Relaxed structures: R3c LiTaO3(11-20) on R-3c Ba3W2O9(11-20)

2 cells of LiTaO3(11-20) on 1 of Ba3W2O9(11-20), with [2-201] along [1-10-1]; the film is strained by +0.6% and −1.2% in the plane and +0.4% along its normal. The learned potential PET-MAD placed the film on the substrate, for up to three pairs of terminations. DFT then relaxed up to 6 Å on each side of the interface, with the rest of the substrate held and the rest of the film rigid, and the same atoms of each slab alone.

The interface (24 Ba, 32 Li, 168 O, 32 Ta and 16 W atoms), relaxed in r2SCAN+rVV10:
272
Lattice="7.4355 0 0 1.1505 10.8538 0 0 0 53.76" pbc="T T F"
O 4.464 1.005 6.522
O 7.255 4.43 6.524
O 2.724 8.14 6.627
Ba 2.149 2.719 6.704
Ba 5.052 6.382 6.689
Ba 7.838 9.904 6.689
O 2.521 5.45 7.282
O 7.627 7.282 7.273
O 5.259 9.002 7.278
O 2.929 10.826 7.286
O 6.897 1.887 7.473
O 4.831 3.538 7.479
W 1.82 6.961 8.006
W 3.626 9.315 8.01
W 4.969 1.579 8.127
W 6.759 3.844 8.128
O 3.739 7.344 8.787
O 1.71 8.93 8.789
O 5.578 0.059 8.95
O 3.359 1.84 8.963
O 0.939 3.585 8.956
O 6.157 5.365 8.952
O 5.867 2.712 9.653
O 1.367 6.413 9.679
O 4.078 9.866 9.683
Ba 0.675 0.909 9.818
Ba 3.624 4.524 9.818
Ba 6.442 8.142 9.85
Ba 4.411 0.922 11.505
Ba 7.317 4.505 11.505
O 5.044 6.389 11.533
Ba 2.722 8.14 11.456
O 7.835 9.892 11.533
O 2.147 2.713 11.699
O 7.082 1.836 12.346
O 4.647 3.591 12.346
O 1.874 0.074 12.359
O 2.419 5.353 12.359
O 7.441 7.348 12.435
O 5.439 8.932 12.435
W 1.238 1.565 13.172
W 3.055 3.862 13.172
W 5.531 6.992 13.172
W 7.348 9.289 13.172
O 3.148 1.922 13.909
O 1.145 3.505 13.909
O 6.167 5.5 13.985
O 3.94 7.263 13.999
O 1.504 9.018 13.999
O 6.712 10.78 13.985
O 6.44 8.14 14.646
O 0.751 0.962 14.812
O 3.542 4.465 14.812
Ba 1.269 6.349 14.839
Ba 4.175 9.932 14.839
Ba 5.864 2.713 14.888
Ba 2.147 2.713 16.506
O 4.469 0.962 16.583
O 7.26 4.465 16.583
Ba 4.986 6.349 16.555
Ba 7.893 9.932 16.555
O 2.722 8.14 16.749
O 2.449 5.5 17.409
O 7.657 7.263 17.396
O 5.222 9.018 17.396
O 2.994 10.78 17.409
O 6.865 1.922 17.486
O 4.863 3.505 17.486
W 4.956 1.565 18.223
W 6.773 3.862 18.223
W 1.813 6.992 18.223
W 3.63 9.289 18.223
O 5.592 0.074 19.036
O 3.364 1.836 19.049
O 0.929 3.591 19.049
O 6.137 5.353 19.036
O 3.723 7.348 18.959
O 1.721 8.932 18.959
O 5.864 2.713 19.696
Ba 0.693 0.922 19.89
Ba 3.6 4.505 19.89
O 1.326 6.389 19.862
Ba 6.44 8.14 19.939
O 4.117 9.892 19.862
Ba 2.721 8.15 21.545
Ba 4.418 0.906 21.585
Ba 7.314 4.529 21.592
O 5.049 6.412 21.695
O 7.82 9.879 21.694
O 2.193 2.748 21.78
O 1.898 0.134 22.429
O 7.095 1.859 22.444
O 4.696 3.607 22.441
O 2.447 5.363 22.407
O 7.435 7.344 22.579
O 5.437 8.934 22.602
W 3.084 3.868 23.22
W 1.254 1.613 23.287
W 5.53 6.954 23.358
W 7.334 9.324 23.352
O 3.202 1.956 24.018
O 1.129 3.544 23.973
O 6.204 5.448 24.084
O 3.926 7.28 24.142
O 1.515 9.001 24.115
O 6.66 10.831 24.082
Ba 1.327 6.373 24.744
O 6.462 8.12 24.766
Ba 4.037 9.919 24.769
O 0.784 0.969 24.869
Ba 5.89 2.597 24.869
O 3.492 4.518 24.853
Li 2.898 3.506 26.251
Li 6.325 7.975 26.573
O 5.301 9.54 27.093
O 7.368 6.433 27.155
O 4.584 3.631 27.321
O 6.645 1.159 27.384
O 2.25 4.996 27.652
O 2.824 10.348 27.766
Li 5.894 2.607 28.325
Ta 7.901 5.271 28.435
Li 2.872 8.384 28.424
Ta 8.507 10.733 28.436
Ta 4.096 4.967 28.498
Ta 4.841 10.49 28.573
O 5.964 5.098 29.042
O 0.45 3.344 29.126
O 3.849 6.87 29.149
O 3.364 1.454 29.182
O 1.161 8.757 29.154
O 6.609 10.46 29.251
O 0.452 0.689 30.019
O 3.441 4.139 30.035
O 0.993 6.111 29.995
O 4.026 9.47 29.954
O 5.678 2.287 30.293
O 6.258 7.658 30.337
Ta 7.593 2.552 30.817
Ta 8.148 7.981 30.817
Ta 3.848 2.403 30.875
Li 6.357 5.6 30.932
Ta 4.458 7.793 30.881
Li 1.993 0.112 31.004
Li 5.807 0.206 31.017
Li 2.548 5.618 31.027
O 1.952 2.314 31.514
O 2.517 7.707 31.504
O 4.017 0.62 31.792
O 4.604 6.022 31.783
O 7.188 4.068 31.878
O 7.761 9.491 31.892
O 6.922 1.313 32.448
O 4.339 3.331 32.528
O 7.509 6.737 32.463
O 4.898 8.762 32.517
O 2.241 4.995 32.798
O 2.816 10.422 32.798
Ta 4.166 5.17 33.45
Ta 4.741 10.597 33.45
Li 2.336 2.822 33.46
Li 6.055 2.818 33.461
Ta 7.884 5.17 33.472
Li 2.912 8.249 33.46
Li 6.63 8.245 33.461
Ta 8.459 10.597 33.472
O 5.959 4.997 34.121
O 6.534 10.424 34.121
O 0.628 3.318 34.37
O 1.204 8.745 34.37
O 3.179 1.304 34.464
O 3.754 6.731 34.464
O 3.468 4.016 35.02
O 4.043 9.443 35.02
O 0.342 0.606 35.113
O 0.917 6.033 35.113
O 5.671 2.282 35.364
O 6.246 7.709 35.364
Li 2.05 0.104 36.027
Li 5.766 0.109 36.026
Ta 3.878 2.456 36.037
Ta 7.596 2.457 36.016
Li 2.625 5.531 36.027
Li 6.342 5.536 36.026
Ta 4.453 7.883 36.037
Ta 8.171 7.884 36.016
O 1.953 2.283 36.687
O 2.529 7.71 36.687
O 4.059 0.604 36.936
O 4.634 6.031 36.936
O 7.184 4.017 37.029
O 7.759 9.444 37.029
O 6.898 1.303 37.586
O 7.474 6.73 37.586
O 4.347 3.32 37.678
O 4.923 8.746 37.678
O 2.241 4.995 37.93
O 2.816 10.422 37.93
Li 2.336 2.822 38.592
Li 6.055 2.818 38.592
Ta 4.166 5.17 38.581
Ta 7.884 5.17 38.603
Li 2.912 8.249 38.592
Li 6.63 8.245 38.592
Ta 4.741 10.597 38.581
Ta 8.459 10.597 38.603
O 5.959 4.997 39.252
O 6.534 10.424 39.252
O 0.628 3.318 39.501
O 1.204 8.745 39.501
O 3.178 1.304 39.595
O 3.754 6.731 39.595
O 0.342 0.606 40.244
O 3.468 4.016 40.151
O 0.917 6.033 40.244
O 4.043 9.443 40.151
O 5.671 2.282 40.495
O 6.246 7.709 40.495
Ta 7.596 2.457 41.147
Ta 8.171 7.884 41.147
Li 2.05 0.104 41.158
Li 5.766 0.109 41.157
Ta 3.878 2.456 41.168
Li 2.625 5.531 41.158
Li 6.342 5.536 41.157
Ta 4.453 7.883 41.168
O 1.953 2.283 41.818
O 2.529 7.71 41.818
O 4.038 0.613 42.074
O 4.613 6.04 42.074
O 7.199 4.021 42.17
O 7.775 9.448 42.17
O 6.881 1.363 42.753
O 4.395 3.337 42.794
O 7.456 6.79 42.753
O 4.97 8.764 42.794
O 2.217 4.976 43.086
O 2.792 10.403 43.086
Li 2.236 2.908 43.642
Li 6.171 2.972 43.583
Li 2.811 8.335 43.642
Li 6.746 8.399 43.583
Ta 4.166 5.073 43.727
Ta 4.741 10.5 43.727
Ta 7.902 5.301 43.823
Ta 8.477 10.728 43.823
O 5.963 5.06 44.401
O 6.538 10.487 44.401
O 3.124 1.406 44.553
O 0.538 3.373 44.609
O 3.7 6.833 44.553
O 1.113 8.8 44.609
O 3.54 4.022 45.263
O 4.115 9.448 45.263
O 0.407 0.666 45.444
O 0.982 6.093 45.444
Ta 3.681 2.133 46.181
O 5.646 2.154 46.154
Ta 4.256 7.56 46.181
O 6.222 7.581 46.154
Ta 7.582 2.703 46.299
Ta 8.157 8.13 46.299
Li 5.466 0.023 46.518
Li 2.533 5.107 46.505
Li 6.041 5.45 46.518
Li 3.109 10.534 46.505
O 1.959 2.62 46.989
O 2.534 8.047 46.989
O 3.678 0.562 47.091
O 4.253 5.989 47.091
O 7.149 4.157 47.224
O 7.725 9.584 47.224

The strained slab of R3c LiTaO3(11-20) alone (32 Li, 96 O and 32 Ta atoms), relaxed in r2SCAN+rVV10:
160
Lattice="7.4355 0 0 1.1505 10.8538 0 0 0 33.6" pbc="T T F"
O 6.897 1.483 6.88
O 7.473 6.911 6.881
O 3.974 3.291 7.024
O 4.551 8.72 7.023
O 2.263 5.351 7.11
O 2.839 10.78 7.112
Li 2.268 2.425 7.588
Li 5.767 2.763 7.563
Li 2.845 7.854 7.589
Li 6.341 8.189 7.566
Ta 7.315 0.025 7.801
Ta 7.89 5.452 7.8
Ta 3.986 4.871 7.918
O 5.953 4.9 7.921
Ta 4.562 10.299 7.92
O 6.529 10.328 7.926
O 0.714 3.423 8.667
O 1.29 8.85 8.667
O 3.261 1.326 8.849
O 3.837 6.753 8.848
O 0.276 0.695 9.49
O 0.85 6.122 9.49
O 3.447 4.147 9.553
O 4.021 9.573 9.553
O 5.693 2.37 9.705
O 6.268 7.796 9.704
Ta 7.635 2.62 10.283
Ta 8.21 8.047 10.283
Ta 3.899 2.391 10.381
Ta 4.474 7.817 10.381
Li 1.972 0.219 10.451
Li 5.905 0.293 10.531
Li 2.546 5.645 10.451
Li 6.481 5.721 10.532
O 1.947 2.3 11.021
O 2.522 7.725 11.02
O 4.128 0.654 11.315
O 4.703 6.08 11.315
O 7.183 4.108 11.354
O 7.758 9.535 11.354
O 6.934 1.339 11.936
O 7.509 6.766 11.936
O 4.342 3.353 12.035
O 4.917 8.78 12.035
O 2.259 5.026 12.288
O 2.834 10.453 12.288
Ta 4.184 5.201 12.94
Ta 4.759 10.628 12.94
Li 6.073 2.848 12.951
Li 2.354 2.853 12.95
Ta 7.902 5.2 12.961
Li 2.93 8.28 12.95
Li 6.648 8.275 12.951
Ta 8.477 10.627 12.961
O 5.977 5.027 13.611
O 6.552 10.454 13.611
O 0.646 3.348 13.86
O 1.222 8.775 13.86
O 3.197 1.334 13.953
O 3.772 6.761 13.953
O 3.486 4.046 14.51
O 4.061 9.473 14.51
O 0.36 0.636 14.603
O 0.935 6.063 14.603
O 5.689 2.312 14.854
O 6.265 7.739 14.854
Li 2.068 0.135 15.517
Li 5.785 0.139 15.516
Ta 3.896 2.486 15.527
Ta 7.614 2.487 15.505
Li 2.643 5.562 15.517
Li 6.36 5.566 15.516
Ta 4.471 7.913 15.527
Ta 8.189 7.914 15.505
O 1.972 2.313 16.176
O 2.547 7.74 16.176
O 4.077 0.634 16.425
O 4.652 6.061 16.425
O 7.202 4.048 16.519
O 7.777 9.474 16.519
O 6.916 1.333 17.075
O 7.492 6.76 17.075
O 4.365 3.35 17.168
O 4.941 8.777 17.168
O 2.259 5.026 17.419
O 2.834 10.453 17.419
Li 6.073 2.848 18.082
Li 2.354 2.853 18.081
Ta 4.184 5.201 18.071
Ta 7.902 5.2 18.093
Li 2.93 8.28 18.081
Li 6.648 8.275 18.082
Ta 4.759 10.628 18.071
Ta 8.477 10.627 18.093
O 5.977 5.027 18.742
O 6.552 10.454 18.742
O 0.646 3.348 18.991
O 1.222 8.775 18.991
O 3.197 1.334 19.084
O 3.772 6.761 19.084
O 3.486 4.046 19.641
O 4.061 9.473 19.641
O 0.36 0.636 19.734
O 0.935 6.063 19.734
O 5.689 2.312 19.985
O 6.265 7.739 19.985
Li 2.068 0.135 20.648
Li 5.785 0.139 20.647
Ta 7.614 2.487 20.637
Li 2.643 5.562 20.648
Li 6.36 5.566 20.647
Ta 8.189 7.914 20.637
Ta 3.896 2.486 20.658
Ta 4.471 7.913 20.658
O 1.972 2.313 21.307
O 2.547 7.74 21.307
O 4.056 0.643 21.564
O 4.631 6.07 21.564
O 7.218 4.051 21.66
O 7.793 9.478 21.66
O 6.899 1.393 22.243
O 7.474 6.82 22.243
O 4.413 3.367 22.284
O 4.989 8.794 22.284
O 2.235 5.006 22.575
O 2.81 10.433 22.575
Li 2.254 2.938 23.132
Li 6.189 3.002 23.073
Li 2.829 8.365 23.132
Li 6.764 8.429 23.073
Ta 4.184 5.104 23.217
Ta 4.759 10.531 23.217
Ta 7.92 5.332 23.313
Ta 8.495 10.759 23.313
O 5.981 5.09 23.891
O 6.556 10.517 23.891
O 3.142 1.436 24.043
O 3.718 6.863 24.043
O 0.556 3.403 24.099
O 1.131 8.83 24.099
O 3.558 4.052 24.752
O 4.133 9.479 24.752
O 0.425 0.697 24.933
O 1 6.124 24.933
O 5.665 2.185 25.643
O 6.24 7.612 25.643
Ta 3.699 2.164 25.671
Ta 4.274 7.591 25.671
Ta 7.6 2.733 25.788
Ta 8.175 8.16 25.788
Li 5.484 0.053 26.008
Li 2.551 5.137 25.994
Li 6.059 5.48 26.008
Li 3.127 10.564 25.994
O 1.977 2.651 26.479
O 2.552 8.078 26.479
O 3.696 0.593 26.581
O 4.271 6.019 26.581
O 7.168 4.187 26.713
O 7.743 9.614 26.713

The interface (24 Ba, 32 Li, 168 O, 32 Ta and 16 W atoms), relaxed in r2SCAN+rVV10:
272
Lattice="7.4355 0 0 1.1505 10.8538 0 0 0 56" pbc="T T F"
O 4.464 1.005 7.451
O 7.255 4.43 7.453
Ba 2.149 2.719 7.632
Ba 5.052 6.382 7.617
O 2.724 8.14 7.556
Ba 7.838 9.904 7.617
O 2.521 5.45 8.211
O 7.627 7.282 8.202
O 5.259 9.002 8.207
O 2.929 10.826 8.215
O 6.897 1.887 8.402
O 4.831 3.538 8.408
W 1.82 6.961 8.934
W 3.626 9.315 8.938
W 4.969 1.579 9.056
W 6.759 3.844 9.057
O 3.739 7.344 9.715
O 1.71 8.93 9.717
O 5.578 0.059 9.879
O 3.359 1.84 9.891
O 0.939 3.585 9.885
O 6.157 5.365 9.881
O 5.867 2.712 10.582
O 1.367 6.413 10.608
O 4.078 9.866 10.612
Ba 0.675 0.909 10.747
Ba 3.624 4.524 10.747
Ba 6.442 8.142 10.779
Ba 4.411 0.922 12.434
Ba 7.317 4.505 12.434
Ba 2.722 8.14 12.385
O 5.044 6.389 12.461
O 7.835 9.892 12.461
O 2.147 2.713 12.627
O 1.874 0.074 13.288
O 7.082 1.836 13.274
O 4.647 3.591 13.274
O 2.419 5.353 13.288
O 7.441 7.348 13.364
O 5.439 8.932 13.364
W 1.238 1.565 14.101
W 3.055 3.862 14.101
W 5.531 6.992 14.101
W 7.348 9.289 14.101
O 3.148 1.922 14.838
O 1.145 3.505 14.838
O 6.167 5.5 14.914
O 3.94 7.263 14.928
O 1.504 9.018 14.928
O 6.712 10.78 14.914
O 6.44 8.14 15.575
O 0.751 0.962 15.741
O 3.542 4.465 15.741
Ba 5.864 2.713 15.817
Ba 1.269 6.349 15.768
Ba 4.175 9.932 15.768
Ba 2.147 2.713 17.435
O 4.469 0.962 17.511
O 7.26 4.465 17.511
Ba 4.986 6.349 17.484
Ba 7.893 9.932 17.484
O 2.722 8.14 17.677
O 2.449 5.5 18.338
O 7.657 7.263 18.325
O 5.222 9.018 18.325
O 2.994 10.78 18.338
O 6.865 1.922 18.414
O 4.863 3.505 18.414
W 4.956 1.565 19.151
W 6.773 3.862 19.151
W 1.813 6.992 19.151
W 3.63 9.289 19.151
O 3.723 7.348 19.888
O 1.721 8.932 19.888
O 5.592 0.074 19.964
O 3.364 1.836 19.978
O 0.929 3.591 19.978
O 6.137 5.353 19.964
O 5.864 2.713 20.625
Ba 0.693 0.922 20.818
Ba 3.6 4.505 20.818
O 1.326 6.389 20.791
O 4.117 9.892 20.791
Ba 6.44 8.14 20.867
Ba 2.748 8.124 22.448
Ba 4.477 0.98 22.495
O 7.874 9.962 22.535
Ba 7.375 4.626 22.559
O 5.171 6.413 22.559
O 2.241 2.897 22.803
O 1.938 0.189 23.271
O 7.141 1.964 23.355
O 7.525 7.415 23.447
O 5.493 8.986 23.373
O 4.705 3.684 23.57
O 2.534 5.404 23.604
W 1.334 1.687 24.092
W 5.595 7.014 24.236
W 7.379 9.38 24.186
W 3.162 3.952 24.467
O 5.539 0.04 24.9
O 3.268 1.974 24.905
O 3.938 7.311 24.863
O 6.276 5.532 24.993
O 1.557 9.111 24.966
O 1.281 3.564 25.063
Ba 4.095 9.868 25.524
O 6.446 8.245 25.579
O 0.94 1.077 25.741
Ba 5.933 2.462 25.845
Ba 1.298 6.584 25.795
O 3.676 4.382 26.235
Li 2.344 2.142 26.633
O 3.532 0.86 27.495
O 3.589 6.863 27.567
O 6.596 1.159 28.111
O 7.27 6.586 28.052
O 1.808 4.666 28.168
O 2.557 10.021 28.242
Ta 3.7 5.265 28.357
O 5.557 4.531 28.541
Ta 4.378 10.615 28.897
Ta 7.548 5.046 28.952
Li 2.686 8.009 28.995
Li 6.481 7.993 28.965
O 6.232 9.938 29.017
Ta 8.216 10.502 28.963
Li 5.75 2.601 29.138
O 8.313 8.515 29.818
O 7.472 3.174 29.874
O 3.51 6.344 29.992
O 2.828 1.021 30.126
O 3.378 3.769 30.316
O 3.856 9.108 30.338
O 0.07 0.36 30.609
O 8.01 5.763 30.613
O 5.995 7.386 30.822
O 5.362 1.895 30.888
Li 2.466 5.258 31.324
Ta 7.292 2.286 31.512
Ta 3.578 2.361 31.464
Ta 4.196 7.611 31.459
Ta 7.909 7.702 31.487
Li 3.014 10.715 31.541
Li 5.459 0.029 31.712
Li 6.127 5.444 31.714
O 1.652 2.159 32.131
O 2.253 7.485 32.114
O 4.383 5.809 32.449
O 3.734 0.4 32.465
O 6.843 3.818 32.531
O 7.459 9.249 32.486
O 6.612 1.088 33.082
O 7.199 6.52 33.072
O 4.63 8.528 33.096
O 4.061 3.123 33.152
O 1.962 4.775 33.418
O 2.537 10.202 33.418
Li 2.057 2.602 34.08
Li 5.776 2.597 34.081
Ta 7.604 4.949 34.091
Ta 3.886 4.95 34.07
Li 2.632 8.029 34.08
Li 6.351 8.024 34.081
Ta 4.462 10.377 34.07
Ta 8.18 10.376 34.091
O 5.68 4.776 34.741
O 6.255 10.203 34.741
O 0.349 3.097 34.99
O 0.925 8.524 34.99
O 2.899 1.083 35.083
O 3.474 6.51 35.083
O 3.189 3.796 35.64
O 3.764 9.223 35.64
O 0.063 0.386 35.733
O 0.638 5.812 35.733
O 5.392 2.061 35.984
O 5.967 7.488 35.984
Ta 7.317 2.236 36.636
Li 2.346 5.311 36.647
Li 6.063 5.315 36.646
Ta 7.892 7.663 36.636
Li 2.921 10.738 36.647
Li 6.638 10.742 36.646
Ta 3.599 2.236 36.657
Ta 4.174 7.663 36.657
O 1.674 2.063 37.306
O 2.249 7.489 37.306
O 3.779 0.384 37.556
O 6.905 3.797 37.649
O 4.355 5.81 37.556
O 7.48 9.223 37.649
O 6.619 1.082 38.206
O 7.194 6.509 38.206
O 4.068 3.099 38.298
O 4.643 8.526 38.298
O 1.962 4.775 38.55
O 2.537 10.202 38.55
Li 2.057 2.602 39.212
Li 5.776 2.597 39.212
Ta 7.604 4.949 39.223
Ta 3.886 4.95 39.201
Li 2.632 8.029 39.212
Li 6.351 8.024 39.212
Ta 4.462 10.377 39.201
Ta 8.18 10.376 39.223
O 5.68 4.776 39.872
O 6.255 10.203 39.872
O 0.349 3.097 40.121
O 0.925 8.524 40.121
O 2.899 1.083 40.215
O 3.474 6.51 40.215
O 3.189 3.796 40.771
O 3.764 9.223 40.771
O 0.063 0.386 40.864
O 0.638 5.812 40.864
O 5.392 2.061 41.115
O 5.967 7.488 41.115
Ta 3.599 2.236 41.788
Ta 7.317 2.236 41.767
Li 2.346 5.311 41.778
Li 6.063 5.315 41.777
Ta 4.174 7.663 41.788
Ta 7.892 7.663 41.767
Li 2.921 10.738 41.778
Li 6.638 10.742 41.777
O 1.674 2.063 42.438
O 2.249 7.489 42.438
O 3.776 0.386 42.699
O 4.351 5.813 42.699
O 6.894 3.791 42.787
O 7.469 9.218 42.787
O 6.578 1.095 43.355
O 4.066 3.089 43.411
O 7.154 6.521 43.355
O 4.641 8.516 43.411
O 1.947 4.802 43.692
O 2.522 10.229 43.692
Li 5.821 2.721 44.176
Li 6.396 8.148 44.176
Ta 3.898 4.983 44.347
Ta 4.473 10.41 44.347
Li 2.119 2.541 44.396
Ta 7.612 4.983 44.363
Li 2.694 7.968 44.396
Ta 8.187 10.41 44.363
O 5.672 4.67 45.024
O 6.248 10.097 45.024
O 7.724 3.044 45.256
O 8.3 8.471 45.256
O 2.976 0.997 45.466
O 3.551 6.424 45.466
O 3.086 3.71 45.762
O 3.661 9.137 45.762
O 7.413 0.352 46.023
O 7.988 5.779 46.023
Ta 7.337 2.348 46.945
Li 2.328 5.323 46.923
Li 6.177 5.26 46.904
Ta 7.912 7.775 46.945
Li 2.903 10.749 46.923
Li 6.752 10.686 46.904
O 5.341 1.819 47.037
O 5.916 7.246 47.037
Ta 3.483 2.542 47.156
Ta 4.059 7.968 47.156
O 1.676 1.829 47.625
O 2.251 7.256 47.625
O 7.056 3.856 47.83
O 7.632 9.283 47.83
O 3.62 3.867 48.301
O 4.195 9.294 48.301

The strained slab of R3c LiTaO3(11-20) alone (32 Li, 96 O and 32 Ta atoms), relaxed in r2SCAN+rVV10:
160
Lattice="7.4355 0 0 1.1505 10.8538 0 0 0 34.56" pbc="T T F"
O 3.301 2.027 6.959
O 3.877 7.454 6.959
O 6.768 1.969 7.37
O 7.343 7.396 7.37
O 1.959 5.374 7.587
O 2.534 10.801 7.587
Ta 3.181 0.662 8.066
Ta 3.756 6.09 8.066
Li 2.049 3.411 8.211
O 5.612 5.372 8.163
Li 2.624 8.838 8.211
O 6.188 10.798 8.163
Ta 7.038 0.464 8.26
Li 5.875 3.37 8.279
Ta 7.613 5.891 8.26
Li 6.45 8.796 8.279
O 7.686 3.9 9.169
O 8.261 9.327 9.169
O 2.783 1.822 9.466
O 3.358 7.249 9.466
O 3.274 4.555 9.738
O 3.85 9.982 9.738
O 7.429 1.166 9.946
O 8.005 6.593 9.946
O 5.373 2.788 10.182
O 5.948 8.215 10.182
Li 1.819 0.657 10.814
Ta 7.313 3.106 10.837
Li 2.394 6.084 10.814
Ta 7.888 8.533 10.837
Ta 3.599 3.107 10.855
Ta 4.174 8.534 10.855
Li 5.516 0.845 11.029
Li 6.091 6.272 11.029
O 1.647 2.935 11.514
O 2.222 8.361 11.514
O 3.776 1.217 11.806
O 6.857 4.648 11.846
O 4.351 6.644 11.806
O 7.432 10.075 11.846
O 6.601 1.915 12.418
O 7.176 7.342 12.418
O 4.054 3.937 12.508
O 4.629 9.364 12.508
O 1.376 0.185 12.769
O 1.951 5.612 12.769
Ta 3.3 0.36 13.42
Ta 7.018 0.359 13.442
Li 2.046 3.439 13.431
Li 5.765 3.434 13.432
Ta 3.876 5.787 13.42
Ta 7.594 5.786 13.442
Li 2.622 8.866 13.431
Li 6.34 8.861 13.432
O 5.093 0.186 14.091
O 5.669 5.613 14.091
O 7.774 3.934 14.34
O 8.349 9.361 14.34
O 2.888 1.92 14.434
O 3.464 7.347 14.434
O 3.178 4.633 14.99
O 3.753 10.059 14.99
O 7.487 1.222 15.083
O 8.063 6.649 15.083
O 5.381 2.898 15.334
O 5.956 8.325 15.334
Li 1.76 0.721 15.997
Li 5.477 0.725 15.996
Ta 3.588 3.073 16.007
Ta 7.306 3.073 15.986
Li 2.335 6.148 15.997
Li 6.052 6.152 15.996
Ta 4.163 8.5 16.007
Ta 7.881 8.5 15.986
O 1.663 2.9 16.657
O 2.239 8.326 16.657
O 3.769 1.221 16.906
O 4.344 6.647 16.906
O 6.894 4.634 16.999
O 7.469 10.06 16.999
O 6.608 1.919 17.556
O 4.057 3.936 17.649
O 7.183 7.346 17.556
O 4.633 9.363 17.649
O 1.376 0.185 17.9
O 1.951 5.612 17.9
Ta 3.3 0.36 18.552
Ta 7.018 0.359 18.573
Li 2.046 3.439 18.562
Li 5.765 3.434 18.563
Ta 3.876 5.787 18.552
Ta 7.594 5.786 18.573
Li 2.622 8.866 18.562
Li 6.34 8.861 18.563
O 5.093 0.186 19.222
O 5.669 5.613 19.222
O 7.774 3.934 19.471
O 8.349 9.361 19.471
O 2.888 1.92 19.565
O 3.464 7.347 19.565
O 3.178 4.633 20.121
O 3.753 10.059 20.121
O 7.487 1.222 20.214
O 8.063 6.649 20.214
O 5.381 2.898 20.466
O 5.956 8.325 20.466
Li 1.76 0.721 21.128
Li 5.477 0.725 21.128
Ta 3.588 3.073 21.139
Ta 7.306 3.073 21.117
Li 2.335 6.148 21.128
Li 6.052 6.152 21.128
Ta 4.163 8.5 21.139
Ta 7.881 8.5 21.117
O 1.663 2.9 21.788
O 2.239 8.326 21.788
O 3.765 1.223 22.049
O 4.34 6.65 22.049
O 6.883 4.628 22.137
O 7.458 10.055 22.137
O 6.567 1.932 22.705
O 7.143 7.359 22.705
O 4.055 3.926 22.761
O 4.63 9.353 22.761
O 1.36 0.212 23.043
O 1.936 5.639 23.043
Li 5.81 3.558 23.526
Li 6.385 8.985 23.526
Ta 3.312 0.393 23.697
Ta 7.026 0.393 23.713
Li 2.108 3.378 23.747
Ta 3.887 5.82 23.697
Ta 7.601 5.82 23.713
Li 2.683 8.805 23.747
O 5.086 0.081 24.375
O 5.661 5.508 24.375
O 7.713 3.881 24.606
O 8.289 9.308 24.606
O 2.965 1.834 24.816
O 3.54 7.261 24.816
O 3.075 4.547 25.113
O 3.65 9.974 25.113
O 7.402 1.19 25.374
O 7.977 6.616 25.374
Li 1.742 0.733 26.274
Li 5.591 0.67 26.254
Ta 7.326 3.185 26.295
Li 6.166 6.096 26.254
Li 2.317 6.16 26.274
Ta 7.901 8.612 26.295
O 5.33 2.656 26.388
O 5.905 8.083 26.388
Ta 3.472 3.379 26.506
Ta 4.048 8.805 26.506
O 1.665 2.667 26.976
O 2.24 8.093 26.976
O 7.046 4.693 27.18
O 7.621 10.12 27.18
O 3.609 4.704 27.651
O 4.184 10.131 27.651
